Relaxed structures: P-3m1 Ti2O(0001) on R-3m YOF(0001)

7 cells of Ti2O(0001) on 4 of YOF(0001), with [1-540] along [1-210]; the film is strained by −2.9% and −2.9% in the plane and +2.1% along its normal. The learned potential PET-MAD placed the film on the substrate, for up to three pairs of terminations. DFT then relaxed up to 6 Å on each side of the interface, with the rest of the substrate held and the rest of the film rigid, and the same atoms of each slab alone.

The strained slab of P-3m1 Ti2O(0001) alone (21 O and 42 Ti atoms), relaxed in r2SCAN+rVV10:
63
Lattice="7.5721 0 0 -3.786 6.5576 0 0 0 26.88" pbc="T T F"
Ti 2.382 0.691 6.934
Ti 5.087 1.625 6.936
Ti 0.218 2.564 6.934
Ti 2.921 3.499 6.937
Ti -1.945 4.439 6.936
Ti 0.758 5.374 6.935
Ti 3.464 6.31 6.936
Ti 5.628 0.065 9.146
Ti 0.76 1.003 9.144
Ti 3.464 1.939 9.146
Ti -1.404 2.876 9.145
Ti 1.3 3.813 9.145
Ti 4.005 4.749 9.146
Ti -0.863 5.687 9.145
O 4.004 0.378 10.487
O 6.709 1.315 10.487
O 1.841 2.251 10.487
O 4.545 3.188 10.487
O -0.323 4.125 10.487
O 2.382 5.061 10.487
O -2.486 5.999 10.487
Ti 2.382 0.689 11.83
Ti 5.087 1.626 11.83
Ti 0.219 2.563 11.83
Ti 2.923 3.5 11.83
Ti -1.945 4.436 11.83
Ti 0.76 5.373 11.83
Ti 3.464 6.31 11.83
Ti 5.627 0.065 14.059
Ti 0.759 1.002 14.059
Ti 3.463 1.939 14.059
Ti -1.404 2.876 14.059
Ti 1.3 3.813 14.059
Ti 4.004 4.749 14.059
Ti -0.863 5.686 14.059
O 4.005 0.377 15.396
O 6.71 1.314 15.396
O 1.842 2.251 15.396
O 4.546 3.188 15.396
O -0.321 4.124 15.396
O 2.383 5.061 15.396
O -2.485 5.998 15.396
Ti 2.382 0.686 16.705
Ti 5.087 1.623 16.705
Ti 0.219 2.56 16.705
Ti 2.923 3.497 16.705
Ti -1.944 4.433 16.705
Ti 0.76 5.37 16.705
Ti 3.464 6.307 16.705
Ti 5.622 0.064 19.063
Ti 0.754 1.001 19.063
Ti 3.458 1.938 19.063
Ti -1.409 2.875 19.063
Ti 1.295 3.812 19.063
Ti 3.999 4.748 19.063
Ti -0.868 5.685 19.063
O 3.999 0.377 19.989
O 6.703 1.314 19.989
O 1.835 2.25 19.989
O 4.54 3.187 19.989
O -0.328 4.124 19.989
O 2.376 5.061 19.989
O -2.492 5.998 19.989

The interface (24 F, 45 O, 42 Ti and 24 Y atoms), relaxed in r2SCAN+rVV10:
135
Lattice="7.5721 0 0 -3.786 6.5576 0 0 0 46.08" pbc="T T F"
F 1.896 1.097 6.527
F 5.682 1.097 6.527
F 0.003 4.375 6.527
F 3.789 4.375 6.527
Y 0 2.186 7.589
Y 3.786 2.186 7.589
Y -1.893 5.464 7.589
Y 1.893 5.464 7.589
O 0.001 0 8.16
O 3.788 0 8.16
O -1.891 3.279 8.16
O 1.895 3.279 8.16
O 0 2.186 9.845
O 3.787 2.186 9.845
O -1.893 5.465 9.845
O 1.894 5.465 9.845
Y -0.001 0.001 10.408
Y 3.785 0.001 10.408
Y -1.894 3.279 10.408
Y 1.892 3.279 10.408
F 1.893 1.093 11.467
F 5.679 1.093 11.467
F 0 4.372 11.467
F 3.786 4.372 11.467
F 0 0 12.823
F 3.786 0 12.823
F -1.893 3.279 12.823
F 1.893 3.279 12.823
Y 1.893 1.093 13.87
Y 5.679 1.093 13.87
Y 0 4.372 13.87
Y 3.786 4.372 13.87
O 0 2.186 14.425
O 3.786 2.186 14.425
O -1.893 5.465 14.425
O 1.893 5.465 14.425
O 1.893 1.093 16.142
O 5.679 1.093 16.142
O 0 4.372 16.142
O 3.786 4.372 16.142
Y 0 2.186 16.698
Y 3.786 2.186 16.698
Y -1.893 5.465 16.698
Y 1.893 5.465 16.698
F 0 0 17.744
F 3.786 0 17.744
F -1.893 3.279 17.744
F 1.893 3.279 17.744
F -0.001 2.203 19.105
F 3.786 2.186 19.116
F -1.878 5.457 19.106
F 1.877 5.456 19.106
Y 0 0.001 20.129
Y 3.784 0.003 20.164
Y 1.896 3.279 20.164
Y 5.676 3.276 20.164
O 1.879 1.089 20.701
O 5.689 1.085 20.702
O 3.787 4.386 20.702
O -0.001 4.37 20.761
O 7.572 0 22.381
O 3.781 0.056 22.405
O 5.626 3.246 22.41
O 1.946 3.252 22.411
Y 1.865 1.083 22.954
Y 5.7 1.073 22.954
Y -0.002 4.371 22.998
Y 3.791 4.403 22.955
F -0.002 2.205 23.899
F -1.878 5.456 23.899
F 1.875 5.459 23.898
F 3.78 2.159 24.248
O 4.387 0.423 26.123
O 1.972 2.448 26.117
O 4.951 3.54 26.112
O -0.013 4.324 26.317
O -0.648 1.506 26.369
Ti 3.773 2.144 26.379
O 2.73 5.181 26.37
O -2.132 6.27 26.378
Ti -1.125 3.099 27.249
Ti 5.934 0.196 27.296
Ti 1.004 1.221 27.29
Ti 1.601 3.962 27.259
Ti 4.359 4.978 27.293
Ti -0.515 5.89 27.262
Ti 2.706 0.907 29.579
Ti 5.345 1.818 29.57
Ti 0.494 2.753 29.63
Ti 3.241 3.646 29.567
Ti -1.627 4.642 29.634
Ti 1.071 5.538 29.633
Ti 3.765 6.497 29.619
O 4.31 0.56 30.943
O -0.585 1.498 30.942
O 2.136 2.438 30.942
O 4.848 3.38 30.942
O 2.697 5.23 30.941
O -2.176 6.203 30.943
O -0.02 4.31 30.959
Ti 5.929 0.252 32.253
Ti 1.061 1.189 32.253
Ti 3.766 2.125 32.253
Ti -1.102 3.062 32.253
Ti 1.602 3.999 32.253
Ti 4.307 4.936 32.253
Ti -0.561 5.873 32.253
Ti 2.679 0.874 34.498
Ti 5.383 1.811 34.498
Ti 0.515 2.748 34.498
Ti 3.22 3.684 34.498
Ti -1.648 4.621 34.498
Ti 1.056 5.558 34.498
Ti 3.76 6.495 34.498
O 4.3 0.562 35.841
O -0.568 1.498 35.841
O 2.136 2.435 35.841
O 4.84 3.372 35.841
O -0.027 4.309 35.841
O 2.677 5.246 35.841
O -2.191 6.183 35.841
Ti 5.925 0.249 37.139
Ti 1.057 1.186 37.139
Ti 3.761 2.123 37.139
Ti -1.106 3.059 37.139
Ti 1.598 3.996 37.139
Ti 4.302 4.933 37.139
Ti -0.566 5.87 37.139
Ti 2.672 0.871 39.41
Ti 5.376 1.807 39.41
Ti 0.509 2.744 39.41
Ti 3.213 3.681 39.41
Ti -1.655 4.618 39.41
Ti 1.049 5.555 39.41
Ti 3.754 6.491 39.41

The strained slab of P-3m1 Ti2O(0001) alone (21 O and 42 Ti atoms), relaxed in r2SCAN+rVV10:
63
Lattice="7.5721 0 0 -3.786 6.5576 0 0 0 26.88" pbc="T T F"
O 6.899 0.84 6.905
O 2.031 1.777 6.905
O 4.735 2.713 6.905
O -0.133 3.65 6.905
O 2.572 4.587 6.905
O -2.296 5.524 6.905
O 0.408 6.461 6.905
Ti 0.949 0.528 7.816
Ti 3.654 1.464 7.816
Ti -1.214 2.401 7.816
Ti 1.49 3.338 7.816
Ti 4.195 4.275 7.816
Ti -0.673 5.212 7.816
Ti 2.031 6.148 7.816
Ti 2.573 0.214 10.204
Ti 5.277 1.151 10.204
Ti 0.409 2.088 10.204
Ti 3.113 3.025 10.204
Ti -1.754 3.961 10.204
Ti 0.95 4.898 10.204
Ti 3.654 5.835 10.204
O 6.9 0.839 11.527
O 2.032 1.776 11.527
O 4.737 2.713 11.527
O -0.131 3.65 11.527
O 2.573 4.587 11.527
O -2.295 5.523 11.527
O 0.41 6.46 11.527
Ti 0.952 0.528 12.826
Ti 3.656 1.465 12.826
Ti -1.212 2.401 12.826
Ti 1.493 3.338 12.826
Ti 4.197 4.275 12.826
Ti -0.671 5.212 12.826
Ti 2.034 6.149 12.826
Ti 2.569 0.213 15.071
Ti 5.273 1.15 15.071
Ti 0.405 2.087 15.071
Ti 3.11 3.024 15.071
Ti -1.758 3.96 15.071
Ti 0.946 4.897 15.071
Ti 3.651 5.834 15.071
O 6.894 0.838 16.413
O 2.027 1.774 16.413
O 4.731 2.711 16.413
O -0.137 3.648 16.413
O 2.567 4.585 16.413
O -2.3 5.522 16.413
O 0.404 6.459 16.413
Ti 0.947 0.525 17.712
Ti 3.652 1.462 17.712
Ti -1.216 2.399 17.712
Ti 1.488 3.335 17.712
Ti 4.193 4.272 17.712
Ti -0.675 5.209 17.712
Ti 2.029 6.146 17.712
Ti 2.562 0.21 19.982
Ti 5.267 1.147 19.982
Ti 0.399 2.083 19.982
Ti 3.103 3.02 19.982
Ti -1.764 3.957 19.982
Ti 0.94 4.894 19.982
Ti 3.644 5.831 19.982
